Relaxed point defects in Ti5Si4 (P41212)

Each is one defect in a periodic cell, named by the atoms that it adds and removes. Nearby atoms may have rearranged, and its site needn't be the most stable one. Unless it was free, the lattice is the bulk crystal's, which may come from another functional.

Cu in place of one Ti atom (CuSi32Ti39), relaxed in r2SCAN:
72
Lattice="6.6844 6.6844 0 -6.6844 6.6844 0 0 0 12.1566" pbc="T T T"
Cu 1.206 1.205 0.002
Ti 1.141 7.824 0.001
Ti -3.365 5.635 0.381
Ti 3.319 5.649 0.384
Si 1.36 3.676 0.761
Si 1.33 10.332 0.761
Si -1.381 7.631 0.949
Si 5.245 7.61 0.985
Ti 0.039 12.398 1.446
Ti 0.021 5.686 1.475
Ti -3.369 9.046 1.556
Ti 3.304 9.047 1.558
Si -1.977 4.309 2.106
Si -1.957 10.99 2.088
Si -4.677 7.014 2.251
Si 2.001 6.995 2.276
Ti 0.017 2.328 2.641
Ti 0.012 9.006 2.644
Ti -4.494 4.511 3.025
Ti 2.203 4.488 3.036
Ti -2.318 6.671 3.424
Ti 4.371 6.665 3.436
Si -0.303 4.679 3.805
Si -0.304 11.375 3.794
Si -4.294 8.655 3.968
Si 2.387 8.658 3.979
Ti -2.345 3.372 4.518
Ti -2.34 10.059 4.509
Ti -5.686 6.669 4.586
Ti 1 6.656 4.6
Si -0.948 1.381 5.144
Si -0.954 8.058 5.138
Si 3.042 5.349 5.317
Si -3.648 5.355 5.308
Ti 1.032 3.359 5.681
Ti 1.027 10.055 5.682
Ti -1.144 5.539 6.08
Ti -1.138 12.229 6.08
Ti -3.324 7.715 6.478
Ti 3.373 7.71 6.477
Si -1.334 9.724 6.842
Si -1.328 3.034 6.851
Si -5.301 5.735 7.015
Si 1.376 5.729 7.021
Ti -0.014 0.997 7.573
Ti -3.31 4.338 7.641
Ti 3.376 4.343 7.65
Ti -0.027 7.683 7.559
Si 1.972 2.39 8.191
Si 1.976 9.069 8.18
Si -2.004 6.38 8.354
Si 4.692 6.379 8.365
Ti -0.013 4.366 8.735
Ti -0.017 11.053 8.723
Ti -2.172 2.189 9.135
Ti -2.195 8.886 9.123
Ti -4.355 6.7 9.518
Ti 2.324 6.694 9.515
Si 0.331 2.006 9.908
Si 0.312 8.684 9.883
Si -2.374 4.706 10.053
Si 4.307 4.726 10.071
Ti 2.362 3.315 10.603
Ti 2.364 9.986 10.602
Ti -0.997 6.704 10.685
Ti 5.715 6.722 10.713
Si 0.948 5.302 11.21
Si 0.928 11.928 11.175
Si -3.008 8.043 11.397
Si 3.649 8.013 11.398
Ti -1.047 3.318 11.778
Ti -1.034 10.002 11.775

Cu in place of one Si atom (CuSi31Ti40), relaxed in r2SCAN:
72
Lattice="6.6844 6.6844 0 -6.6844 6.6844 0 0 0 12.1566" pbc="T T T"
Ti -5.534 7.823 0.002
Ti 1.15 7.869 0.013
Ti -3.359 5.658 0.392
Ti 3.376 5.675 0.421
Si 1.32 3.658 0.755
Si 1.341 10.34 0.773
Si -1.361 7.641 0.935
Si 5.314 7.629 0.944
Ti 0.037 5.687 1.475
Ti -3.372 9.03 1.549
Ti 0.035 12.375 1.495
Ti 3.322 9.035 1.57
Si -1.957 4.298 2.089
Si -1.953 10.965 2.107
Si -4.669 6.991 2.272
Si 2.015 6.987 2.27
Ti 0.027 2.309 2.64
Ti 0.026 9 2.654
Ti -4.481 4.491 3.043
Ti 2.205 4.49 3.037
Ti -2.31 6.669 3.43
Ti 4.381 6.663 3.426
Si -0.297 4.679 3.805
Si -0.297 11.362 3.816
Si -4.287 8.653 3.978
Si 2.391 8.654 3.984
Ti -2.342 3.37 4.509
Ti -2.338 10.055 4.53
Ti -5.681 6.66 4.598
Ti 1.002 6.659 4.596
Si -0.951 1.373 5.134
Si -0.947 8.061 5.14
Si -3.642 5.352 5.312
Si 3.043 5.353 5.31
Ti 1.033 3.359 5.687
Ti 1.032 10.051 5.692
Ti -1.143 5.539 6.077
Ti -1.141 12.225 6.084
Ti -3.32 7.718 6.468
Ti 3.361 7.716 6.474
Si -1.348 3.03 6.831
Si -1.33 9.724 6.853
Si -5.308 5.735 7.022
Si 1.38 5.736 7.015
Ti -0.03 0.999 7.558
Ti -3.314 4.345 7.637
Ti 3.37 4.339 7.637
Ti -0.026 7.682 7.565
Si 1.966 2.389 8.178
Si 1.964 9.085 8.175
Si -2.006 6.385 8.354
Si 4.672 6.382 8.356
Ti -0.044 4.344 8.657
Ti -0.022 11.071 8.739
Ti -2.198 2.198 9.116
Ti -2.195 8.885 9.123
Ti -4.376 6.704 9.51
Ti 2.307 6.723 9.516
Si 0.296 2.021 9.889
Si 0.312 8.703 9.891
Si -2.366 4.712 10.06
Si 4.271 4.735 10.078
Ti 2.34 3.312 10.605
Ti 2.351 10.014 10.599
Ti -0.953 6.701 10.674
Ti 5.688 6.718 10.676
Cu 0.98 5.293 11.223
Si 0.951 12 11.221
Si -3.027 8.011 11.383
Si 3.643 8.022 11.398
Ti -1.062 3.278 11.778
Ti -1.03 10.015 11.766

Nb in place of one Ti atom (NbSi32Ti39), relaxed in r2SCAN:
72
Lattice="6.6844 6.6844 0 -6.6844 6.6844 0 0 0 12.1566" pbc="T T T"
Ti 1.147 1.147 0.002
Ti 1.147 7.829 0.002
Ti -3.359 5.656 0.388
Ti 3.326 5.654 0.394
Si 1.352 3.658 0.753
Si 1.339 10.33 0.769
Si -1.372 7.636 0.943
Si 5.3 7.619 0.929
Ti 0.031 5.681 1.485
Ti 0.031 12.369 1.483
Ti -3.368 9.027 1.566
Ti 3.323 9.026 1.563
Si -1.967 4.299 2.098
Si -1.964 10.978 2.101
Si -4.669 6.985 2.273
Si 2.012 6.989 2.273
Nb 0.022 2.312 2.651
Ti 0.023 8.997 2.651
Ti -4.482 4.488 3.04
Ti 2.194 4.481 3.043
Ti -2.31 6.664 3.43
Ti 4.383 6.671 3.426
Si -0.308 4.699 3.82
Si -0.299 11.36 3.808
Si -4.279 8.65 3.989
Si 2.393 8.654 3.981
Ti -2.34 3.372 4.52
Ti -2.341 10.059 4.522
Ti -5.687 6.662 4.596
Ti 1.002 6.662 4.601
Si -0.946 1.382 5.134
Si -0.953 8.06 5.141
Si -3.645 5.352 5.314
Si 3.041 5.353 5.312
Ti 1.036 3.365 5.699
Ti 1.032 10.048 5.688
Ti -1.142 5.542 6.085
Ti 5.544 5.544 6.076
Ti -3.325 7.717 6.473
Ti 3.366 7.722 6.466
Si -1.33 3.042 6.847
Si -1.331 9.727 6.848
Si -5.307 5.734 7.02
Si 1.379 5.737 7.022
Ti -0.022 1.002 7.556
Ti -3.312 4.342 7.639
Ti 3.373 4.343 7.638
Ti -0.025 7.685 7.56
Si 1.97 2.394 8.18
Si 1.971 9.075 8.178
Si 4.68 6.384 8.348
Si -2.007 6.384 8.353
Ti -0.016 4.375 8.727
Ti -0.015 11.06 8.728
Ti -2.194 2.2 9.116
Ti -2.194 8.884 9.119
Ti -4.368 6.705 9.512
Ti 2.317 6.704 9.51
Si 0.307 2.012 9.885
Si 0.307 8.696 9.887
Si -2.385 4.719 10.059
Si 4.299 4.719 10.058
Ti 2.349 3.316 10.598
Ti 2.349 10.001 10.598
Ti -0.995 6.715 10.677
Ti 5.691 6.715 10.675
Si 0.953 5.312 11.214
Si 0.955 11.993 11.217
Si -3.034 8.021 11.392
Si 3.647 8.02 11.387
Ti -1.026 3.321 11.768
Ti -1.028 10.009 11.769

Nb in place of one Si atom (NbSi31Ti40), relaxed in r2SCAN:
72
Lattice="6.6844 6.6844 0 -6.6844 6.6844 0 0 0 12.1566" pbc="T T T"
Ti -5.536 7.813 0.016
Ti -3.358 5.647 0.41
Ti 3.316 5.648 0.397
Si 1.339 3.61 0.818
Si 1.349 10.335 0.77
Si -1.347 7.645 0.954
Si 5.299 7.586 0.972
Ti 0.039 5.651 1.447
Ti 0.041 12.353 1.499
Ti -3.358 9.006 1.59
Ti 3.321 9.017 1.569
Si -1.969 4.284 2.119
Si -1.965 10.968 2.109
Si -4.671 6.976 2.288
Si 2.005 6.982 2.272
Ti 0.023 2.282 2.668
Ti 0.032 9 2.661
Ti 2.209 4.479 3.055
Ti 2.199 11.165 3.051
Ti -2.305 6.658 3.437
Ti 4.373 6.653 3.428
Si -0.292 4.666 3.805
Si -0.303 11.359 3.819
Si -4.287 8.642 3.996
Si 2.394 8.643 3.987
Ti -2.345 3.367 4.506
Ti -2.339 10.05 4.533
Ti -5.682 6.654 4.608
Ti 0.997 6.655 4.583
Si -0.952 1.365 5.131
Si -0.942 8.062 5.145
Si -3.64 5.348 5.317
Si 3.052 5.355 5.309
Ti 1.033 3.366 5.687
Ti 1.032 10.055 5.695
Ti -1.142 5.547 6.07
Ti -1.136 12.23 6.089
Ti -3.325 7.728 6.452
Ti 3.357 7.714 6.474
Si -1.376 3.014 6.805
Si -1.328 9.735 6.863
Si -5.302 5.748 7.021
Si 1.397 5.763 6.977
Ti -0.019 1.018 7.571
Ti -0.017 7.691 7.579
Ti -3.303 4.367 7.655
Ti 3.37 4.361 7.653
Si 1.987 2.388 8.175
Si 1.969 9.114 8.164
Si -2.027 6.414 8.326
Si 4.694 6.391 8.354
Ti -0.058 4.344 8.522
Ti -0.005 11.108 8.741
Ti -2.196 2.204 9.112
Ti -2.178 8.911 9.135
Ti -4.36 6.721 9.526
Ti 2.327 6.765 9.494
Si 0.295 2.087 9.901
Si 0.332 8.773 9.886
Si -2.287 4.719 10.068
Si 4.29 4.766 10.091
Ti 2.405 3.29 10.618
Ti -0.989 6.809 10.635
Ti 2.394 10.034 10.599
Ti 5.711 6.748 10.674
Nb 0.75 5.127 10.991
Si 0.961 12.003 11.224
Si -3.028 8.008 11.424
Si 3.647 8.014 11.398
Ti -1.03 10.024 11.781
Ti -1.135 3.225 11.884
Ti 1.158 7.852 12.143

Pd in place of one Ti atom (PdSi32Ti39), relaxed in r2SCAN:
72
Lattice="6.6844 6.6844 0 -6.6844 6.6844 0 0 0 12.1566" pbc="T T T"
Pd 1.192 1.192 0.003
Ti 1.142 7.825 0.001
Ti -3.353 5.634 0.382
Ti 3.329 5.643 0.378
Si 1.367 3.67 0.757
Si 1.332 10.331 0.762
Si -1.377 7.631 0.949
Si 5.255 7.609 0.978
Ti 0.024 5.683 1.475
Ti 0.034 12.38 1.467
Ti -3.345 9.049 1.583
Ti 3.31 9.044 1.559
Si -1.972 4.304 2.106
Si -1.957 10.996 2.099
Si -4.672 7.01 2.262
Si 2.007 6.992 2.274
Ti 0.014 9.004 2.647
Ti 0.015 2.327 2.654
Ti -4.493 4.507 3.025
Ti 2.202 4.484 3.035
Ti -2.314 6.669 3.423
Ti 4.379 6.668 3.435
Si -0.302 4.678 3.807
Si -0.301 11.364 3.806
Si -4.295 8.652 3.975
Si 2.388 8.656 3.979
Ti -2.344 3.371 4.518
Ti -2.342 10.056 4.513
Ti -5.691 6.664 4.585
Ti 0.999 6.655 4.598
Si -0.948 1.382 5.147
Si -0.953 8.057 5.141
Si 3.041 5.35 5.314
Si -3.649 5.352 5.307
Ti 1.029 3.359 5.682
Ti 1.032 10.051 5.687
Ti -1.145 5.538 6.08
Ti -1.14 12.227 6.08
Ti -3.325 7.713 6.477
Ti 3.369 7.715 6.472
Si -1.333 9.723 6.845
Si -1.331 3.034 6.852
Si -5.301 5.735 7.012
Si 1.375 5.73 7.018
Ti -0.019 0.992 7.574
Ti -3.312 4.338 7.641
Ti 3.373 4.341 7.645
Ti -0.028 7.682 7.561
Si 1.969 2.388 8.184
Si 1.973 9.071 8.181
Si -2.005 6.381 8.352
Si 4.681 6.382 8.353
Ti -0.013 4.368 8.736
Ti -0.015 11.061 8.723
Ti -2.176 2.19 9.135
Ti -2.199 8.885 9.124
Ti -4.356 6.699 9.506
Ti 2.322 6.697 9.512
Si 0.327 2.01 9.897
Si 0.309 8.69 9.885
Si -2.378 4.711 10.053
Si 4.313 4.726 10.06
Ti 2.366 3.338 10.576
Ti 2.362 9.992 10.6
Ti -1 6.706 10.684
Ti 5.697 6.717 10.692
Si 0.949 5.306 11.21
Si 0.926 11.938 11.181
Si 3.648 8.015 11.397
Si -3.013 8.05 11.402
Ti -1.048 3.33 11.776
Ti -1.04 10.012 11.781

Pd in place of one Si atom (PdSi31Ti40), relaxed in r2SCAN:
72
Lattice="6.6844 6.6844 0 -6.6844 6.6844 0 0 0 12.1566" pbc="T T T"
Ti -5.534 7.806 0.004
Ti 1.158 7.885 0.015
Ti -3.363 5.653 0.395
Ti 3.399 5.705 0.455
Si 1.306 3.615 0.794
Si 1.341 10.341 0.775
Si -1.348 7.633 0.94
Si 5.317 7.623 0.952
Ti 0.053 5.674 1.469
Ti 0.035 12.37 1.498
Ti -3.367 9.014 1.556
Ti 3.321 9.032 1.575
Si -1.952 4.295 2.084
Si -1.947 10.952 2.11
Si -4.669 6.985 2.278
Si 2.01 6.992 2.28
Ti 0.017 2.292 2.657
Ti 0.025 9.001 2.659
Ti -4.479 4.489 3.043
Ti 2.209 4.492 3.04
Ti -2.309 6.669 3.43
Ti 4.383 6.658 3.42
Si -0.293 4.677 3.805
Si -0.297 11.361 3.819
Si -4.287 8.651 3.983
Si 2.39 8.655 3.99
Ti -2.34 3.371 4.501
Ti -2.341 10.057 4.532
Ti -5.683 6.66 4.6
Ti 0.999 6.662 4.6
Si -0.954 1.371 5.131
Si -0.948 8.066 5.141
Si -3.642 5.353 5.31
Si 3.043 5.357 5.312
Ti 1.034 3.361 5.691
Ti 1.027 10.056 5.691
Ti -1.143 5.543 6.075
Ti -1.14 12.226 6.084
Ti -3.321 7.722 6.464
Ti 3.359 7.721 6.474
Si -1.356 3.029 6.821
Si -1.336 9.729 6.854
Si -5.307 5.739 7.022
Si 1.376 5.741 7.013
Ti -0.029 1.004 7.551
Ti 3.366 4.346 7.641
Ti -3.31 4.356 7.634
Ti -0.026 7.693 7.563
Si 1.967 2.388 8.183
Si 1.953 9.114 8.161
Si -2.01 6.391 8.348
Si 4.68 6.382 8.353
Ti -0.069 4.332 8.641
Ti -0.03 11.081 8.741
Ti -2.198 2.206 9.112
Ti -2.2 8.889 9.126
Ti -4.377 6.704 9.509
Ti 2.335 6.801 9.475
Si 0.293 2.007 9.885
Si 0.309 8.721 9.889
Si -2.374 4.714 10.058
Si 4.262 4.735 10.081
Ti 2.351 3.265 10.632
Ti 2.349 10.014 10.598
Ti -0.963 6.71 10.665
Ti 5.681 6.714 10.68
Pd 1.013 5.279 11.132
Si 0.946 11.997 11.22
Si -3.021 7.992 11.394
Si 3.656 8.035 11.405
Ti -1.08 3.248 11.778
Ti -1.037 10.014 11.776

Ge in place of one Ti atom (GeSi32Ti39), relaxed in r2SCAN:
72
Lattice="6.6844 6.6844 0 -6.6844 6.6844 0 0 0 12.1566" pbc="T T T"
Ge 1.166 1.166 0
Ti 1.136 7.821 0
Ti -3.335 5.592 0.365
Ti 3.311 5.642 0.388
Si 1.338 3.732 0.793
Si 1.321 10.338 0.751
Si -1.387 7.633 0.95
Si 5.177 7.606 1.047
Ti 0.04 12.424 1.411
Ti 0.006 5.701 1.482
Ti -3.406 9.041 1.521
Ti 3.281 9.062 1.557
Si -1.98 4.31 2.12
Si -1.959 10.981 2.08
Si -4.638 6.979 2.303
Si 1.99 7 2.282
Ti 0.007 9.011 2.64
Ti -0.014 2.35 2.674
Ti -4.5 4.509 3.021
Ti 2.199 4.487 3.043
Ti -2.306 6.669 3.422
Ti 4.353 6.657 3.449
Si -0.308 4.692 3.812
Si -0.311 11.384 3.778
Si -4.298 8.662 3.971
Si 2.383 8.66 3.98
Ti -2.348 3.374 4.521
Ti -2.34 10.061 4.498
Ti -5.689 6.673 4.588
Ti 1 6.661 4.61
Si -0.956 1.382 5.148
Si -0.956 8.062 5.133
Si 3.04 5.345 5.324
Si -3.65 5.356 5.307
Ti 1.025 3.367 5.676
Ti 1.021 10.057 5.676
Ti -1.144 5.541 6.078
Ti 5.545 5.545 6.078
Ti -3.318 7.71 6.48
Ti 3.373 7.705 6.48
Si -1.329 3.034 6.849
Si -1.339 9.724 6.833
Si -5.303 5.728 7.008
Si 1.378 5.729 7.024
Ti -0.023 7.685 7.547
Ti -0.012 0.995 7.569
Ti -3.311 4.336 7.635
Ti 3.377 4.344 7.658
Si 1.978 2.386 8.185
Si 1.975 9.067 8.177
Si -1.993 6.377 8.345
Si 4.7 6.373 8.379
Ti -0.015 4.378 8.735
Ti -0.027 11.038 8.708
Ti -2.175 2.184 9.136
Ti -2.198 8.883 9.114
Ti -4.335 6.671 9.483
Ti 2.326 6.692 9.516
Si 0.295 2.046 9.854
Si 0.315 8.674 9.874
Si -2.375 4.704 10.036
Si 4.297 4.725 10.076
Ti 2.356 3.278 10.635
Ti 2.378 9.965 10.6
Ti -0.983 6.69 10.674
Ti 5.739 6.724 10.745
Si 0.921 11.862 11.11
Si 0.949 5.298 11.207
Si -2.953 8.022 11.364
Si 3.654 8.005 11.406
Ti -1.093 3.349 11.791
Ti -1.042 9.996 11.768

Ge in place of one Si atom (GeSi31Ti40), relaxed in r2SCAN:
72
Lattice="6.6844 6.6844 0 -6.6844 6.6844 0 0 0 12.1566" pbc="T T T"
Ti -5.538 7.829 0.002
Ti 1.145 7.85 0.009
Ti -3.357 5.654 0.392
Ti 3.35 5.66 0.406
Si 1.331 3.627 0.79
Si 1.338 10.337 0.771
Si -1.371 7.637 0.943
Si 5.31 7.634 0.944
Ti 0.032 5.688 1.495
Ti 0.031 12.373 1.484
Ti -3.364 9.029 1.563
Ti 3.318 9.032 1.56
Si -1.964 4.297 2.1
Si -1.959 10.976 2.105
Si -4.672 6.989 2.274
Si 2.013 6.99 2.27
Ti 0.023 8.998 2.649
Ti 0.015 2.306 2.656
Ti -4.483 4.489 3.042
Ti 2.202 4.49 3.041
Ti -2.309 6.667 3.433
Ti 4.377 6.667 3.43
Si -0.301 4.674 3.812
Si -0.299 11.362 3.81
Si -4.291 8.653 3.983
Si 2.392 8.652 3.981
Ti -2.344 3.37 4.519
Ti -2.341 10.055 4.524
Ti -5.683 6.659 4.599
Ti 1.001 6.658 4.596
Si -0.949 1.375 5.137
Si -0.948 8.061 5.14
Si -3.642 5.353 5.312
Si 3.043 5.353 5.311
Ti 1.035 3.361 5.692
Ti 1.034 10.048 5.688
Ti -1.141 5.54 6.08
Ti -1.139 12.225 6.079
Ti -3.322 7.719 6.469
Ti 3.365 7.717 6.472
Si -1.337 3.035 6.841
Si -1.329 9.724 6.848
Si -5.305 5.735 7.02
Si 1.381 5.735 7.02
Ti -0.022 1.002 7.558
Ti -3.311 4.343 7.635
Ti 3.376 4.342 7.636
Ti -0.023 7.685 7.561
Si 1.972 2.393 8.182
Si 1.969 9.083 8.174
Si -2.007 6.383 8.348
Si 4.688 6.382 8.348
Ti -0.028 4.359 8.7
Ti -0.016 11.062 8.728
Ti -2.195 2.2 9.117
Ti -2.195 8.883 9.12
Ti -4.369 6.706 9.51
Ti 2.337 6.731 9.486
Si 0.306 2.01 9.887
Si 0.308 8.7 9.886
Si -2.387 4.719 10.057
Si 4.3 4.718 10.058
Ti 2.356 3.303 10.608
Ti 2.348 10.002 10.6
Ti -1.013 6.731 10.67
Ti 5.688 6.714 10.678
Ge 0.955 5.326 11.184
Si 0.955 11.997 11.218
Si -3.038 8.017 11.395
Si 3.647 8.021 11.392
Ti -1.044 3.308 11.774
Ti -1.028 10.01 11.77

Sc in place of one Ti atom (ScSi32Ti39), relaxed in r2SCAN:
72
Lattice="6.6844 6.6844 0 -6.6844 6.6844 0 0 0 12.1566" pbc="T T T"
Ti 1.146 7.832 -0.001
Ti -3.356 5.657 0.385
Ti 3.322 5.651 0.379
Si 1.359 3.665 0.75
Si 1.336 10.332 0.767
Si -1.369 7.642 0.941
Si 5.279 7.597 0.896
Ti 0.034 5.696 1.475
Ti 3.318 9.036 1.546
Ti 0.039 12.372 1.481
Ti -3.359 9.03 1.558
Si -1.983 4.32 2.108
Si -1.962 10.984 2.096
Si -4.652 6.976 2.272
Si 2.012 6.994 2.27
Sc -0.01 2.287 2.652
Ti 0.023 9 2.652
Ti -4.487 4.486 3.045
Ti 2.212 4.503 3.042
Ti -2.298 6.679 3.439
Ti 4.362 6.655 3.443
Si -0.31 4.717 3.816
Si -0.299 11.365 3.808
Si -4.258 8.633 4.004
Si 2.397 8.66 3.976
Ti -2.35 3.383 4.539
Ti -2.332 10.062 4.522
Ti -5.679 6.653 4.612
Ti 1.011 6.673 4.605
Si -0.939 8.069 5.145
Si -0.98 1.351 5.185
Si -3.642 5.358 5.315
Si 3.042 5.354 5.318
Ti 1.033 3.368 5.673
Ti 1.039 10.049 5.691
Ti -1.143 5.55 6.088
Ti -1.142 12.216 6.087
Ti -3.307 7.713 6.477
Ti 3.352 7.714 6.483
Si -1.328 9.723 6.849
Si -1.327 3.043 6.857
Si -5.303 5.735 7.026
Si 1.378 5.733 7.021
Ti -0.029 0.992 7.574
Ti -3.309 4.343 7.639
Ti 3.371 4.337 7.638
Ti -0.021 7.684 7.563
Si 1.969 2.386 8.169
Si 1.968 9.082 8.182
Si 4.672 6.379 8.348
Si -2.002 6.383 8.356
Ti -0.014 4.377 8.729
Ti -0.015 11.058 8.727
Ti -2.194 2.198 9.12
Ti -2.194 8.884 9.118
Ti -4.369 6.703 9.508
Ti 2.309 6.704 9.502
Si 0.309 2.01 9.885
Si 0.306 8.695 9.886
Si -2.387 4.72 10.061
Si 4.298 4.718 10.058
Ti 2.351 3.318 10.584
Ti 2.347 10.001 10.6
Ti -0.994 6.715 10.677
Ti 5.693 6.709 10.655
Si 0.956 5.315 11.207
Si 0.957 11.996 11.217
Si -3.033 8.024 11.387
Si 3.638 8.013 11.373
Ti -1.027 3.325 11.756
Ti -1.024 10.01 11.763
Ti -5.527 7.823 12.146

Sc in place of one Si atom (ScSi31Ti40), relaxed in r2SCAN:
72
Lattice="6.6844 6.6844 0 -6.6844 6.6844 0 0 0 12.1566" pbc="T T T"
Ti -5.539 7.811 0.011
Ti 1.147 7.892 0.009
Ti -3.351 5.641 0.402
Ti 3.398 5.66 0.437
Si 1.313 3.598 0.812
Si 1.352 10.351 0.774
Si -1.349 7.644 0.957
Si 5.305 7.606 0.959
Ti 0.028 5.659 1.484
Ti 0.034 12.362 1.5
Ti -3.36 9.008 1.595
Ti 3.321 9.025 1.568
Si -1.972 4.286 2.119
Si -1.951 10.953 2.119
Si -4.67 6.976 2.285
Si 2.006 6.985 2.262
Ti 0.017 2.273 2.676
Ti 0.031 9.001 2.663
Ti 2.207 4.479 3.048
Ti 2.199 11.167 3.052
Ti -2.302 6.656 3.436
Ti 4.372 6.652 3.429
Si -0.3 4.66 3.809
Si -0.3 11.355 3.821
Si -4.291 8.643 3.997
Si 2.389 8.641 3.983
Ti -2.351 3.362 4.504
Ti -2.341 10.046 4.537
Ti 0.995 6.649 4.579
Ti -5.685 6.652 4.608
Si -0.955 1.362 5.126
Si -0.946 8.055 5.151
Si -3.642 5.348 5.314
Si 3.048 5.35 5.311
Ti 1.03 3.364 5.692
Ti 1.024 10.05 5.691
Ti -1.145 5.538 6.074
Ti -1.139 12.222 6.086
Ti -3.325 7.72 6.459
Ti 3.353 7.71 6.49
Si -1.386 3.006 6.798
Si -1.337 9.731 6.867
Si -5.308 5.737 7.022
Si 1.389 5.758 6.984
Ti -0.018 1.013 7.555
Ti -3.301 4.372 7.646
Ti -0.02 7.689 7.577
Ti 3.359 4.359 7.664
Si 1.949 9.144 8.149
Si 1.976 2.384 8.171
Si -2.016 6.406 8.337
Si 4.717 6.373 8.348
Ti -0.079 4.314 8.503
Ti -0.021 11.099 8.751
Ti 4.477 8.88 9.103
Ti -2.19 8.902 9.153
Ti 2.395 6.863 9.383
Ti -4.354 6.712 9.527
Si 0.283 2.068 9.89
Si 0.337 8.73 9.895
Si -2.293 4.708 10.059
Si 4.226 4.783 10.119
Ti 2.397 3.23 10.614
Ti 2.387 10.037 10.595
Ti 5.7 6.74 10.676
Ti -1.031 6.804 10.655
Sc 0.929 5.254 11.015
Si 0.954 12.003 11.219
Si -3.031 8.001 11.43
Si 3.633 8.012 11.402
Ti -1.018 10.023 11.776
Ti -1.111 3.239 11.861

Mn in place of one Ti atom (MnSi32Ti39, net moment 1.1 μB), relaxed in r2SCAN:
72
Lattice="6.6844 6.6844 0 -6.6844 6.6844 0 0 0 12.1566" pbc="T T T"
Mn 1.158 1.157 0.002
Ti 1.147 7.829 0.001
Ti 3.333 5.646 0.385
Ti -3.357 5.651 0.388
Si 1.339 3.633 0.758
Si 1.337 10.335 0.765
Si -1.377 7.635 0.944
Si 5.312 7.638 0.943
Ti 0.028 5.683 1.477
Ti 0.033 12.383 1.469
Ti -3.366 9.037 1.557
Ti 3.32 9.037 1.558
Si -1.969 4.302 2.104
Si -1.962 10.986 2.099
Si -4.691 7.016 2.239
Si 2.013 6.99 2.272
Ti 0.018 9.003 2.644
Ti 0.021 2.318 2.651
Ti -4.488 4.505 3.028
Ti 2.199 4.485 3.033
Ti -2.323 6.672 3.42
Ti 4.383 6.67 3.43
Si -0.302 4.679 3.808
Si -0.302 11.364 3.805
Si -4.292 8.652 3.969
Si 2.391 8.656 3.978
Ti -2.343 3.371 4.521
Ti -2.343 10.057 4.518
Ti -5.687 6.662 4.581
Ti 0.999 6.658 4.598
Si -0.946 1.379 5.148
Si -0.954 8.058 5.138
Si -3.647 5.354 5.307
Si 3.041 5.352 5.311
Ti 1.034 3.358 5.685
Ti 1.033 10.051 5.688
Ti -1.144 5.539 6.08
Ti 5.543 5.542 6.08
Ti -3.325 7.718 6.474
Ti 3.368 7.716 6.472
Si -1.331 9.724 6.848
Si -1.329 3.036 6.852
Si -5.304 5.737 7.011
Si 1.375 5.729 7.021
Ti -0.021 0.996 7.578
Ti -3.312 4.34 7.638
Ti 3.374 4.341 7.641
Ti -0.025 7.683 7.561
Si 1.97 2.391 8.19
Si 1.973 9.074 8.182
Si -2.005 6.381 8.351
Si 4.681 6.381 8.354
Ti -0.011 4.36 8.739
Ti -0.013 11.066 8.729
Ti -2.178 2.194 9.131
Ti -2.198 8.883 9.126
Ti -4.365 6.705 9.509
Ti 2.321 6.701 9.515
Si 0.334 1.992 9.92
Si 0.307 8.696 9.887
Si -2.38 4.714 10.055
Si 4.303 4.721 10.061
Ti 2.355 3.316 10.602
Ti 2.354 10.002 10.601
Ti -1 6.711 10.682
Ti 5.701 6.715 10.69
Si 0.952 5.305 11.215
Si 0.955 11.995 11.216
Si -3.05 8.022 11.401
Si 3.653 8.02 11.394
Ti -1.032 3.325 11.77
Ti -1.036 10.015 11.774

Mn in place of one Si atom (MnSi31Ti40, net moment 1.2 μB), relaxed in r2SCAN:
72
Lattice="6.6844 6.6844 0 -6.6844 6.6844 0 0 0 12.1566" pbc="T T T"
Ti -5.537 7.81 0.006
Ti -3.37 5.651 0.402
Ti 3.343 5.67 0.405
Si 1.321 3.631 0.777
Si 1.338 10.334 0.77
Si -1.359 7.636 0.945
Si 5.308 7.619 0.95
Ti 0.039 5.663 1.452
Ti 0.028 12.363 1.491
Ti -3.369 9.011 1.565
Ti 3.318 9.025 1.568
Si -1.965 4.289 2.097
Si -1.964 10.962 2.104
Si -4.678 6.982 2.28
Si 2.005 6.987 2.274
Ti 0.024 2.297 2.651
Ti 0.022 8.996 2.66
Ti 2.203 4.484 3.043
Ti 2.198 11.168 3.043
Ti -2.314 6.662 3.43
Ti 4.372 6.656 3.427
Si -0.299 4.676 3.804
Si -0.305 11.358 3.813
Si -4.293 8.645 3.985
Si 2.389 8.65 3.984
Ti -2.344 3.369 4.508
Ti -2.346 10.053 4.526
Ti -5.687 6.654 4.602
Ti 0.996 6.658 4.595
Si -0.955 1.371 5.132
Si -0.953 8.061 5.139
Si -3.645 5.349 5.313
Si 3.041 5.353 5.311
Ti 1.03 3.362 5.686
Ti 1.026 10.051 5.689
Ti -1.147 5.543 6.076
Ti 5.54 5.541 6.082
Ti -3.325 7.717 6.466
Ti 3.357 7.718 6.471
Si -1.351 3.033 6.828
Si -1.338 9.727 6.853
Si -5.311 5.734 7.02
Si 1.38 5.746 7.004
Ti -0.03 1.002 7.557
Ti 3.364 4.345 7.644
Ti -3.313 4.355 7.644
Ti -0.028 7.689 7.559
Si 1.965 2.388 8.174
Si 1.959 9.099 8.164
Si -2.016 6.396 8.349
Si 4.678 6.381 8.351
Ti -0.047 4.358 8.647
Ti -0.025 11.079 8.738
Ti -2.198 2.203 9.112
Ti -2.198 8.893 9.13
Ti -4.38 6.704 9.514
Ti 2.316 6.749 9.49
Si 0.295 2.026 9.886
Si 0.312 8.723 9.881
Si -2.358 4.715 10.059
Si 4.27 4.744 10.081
Ti 2.35 3.302 10.614
Ti 2.357 10.016 10.595
Ti -0.951 6.711 10.677
Ti 5.691 6.722 10.671
Mn 0.942 5.248 11.149
Si 0.947 11.995 11.22
Si -3.028 8.004 11.395
Si 3.653 8.03 11.396
Ti -1.069 3.275 11.792
Ti -1.034 10.011 11.77
Ti 1.153 7.852 12.148
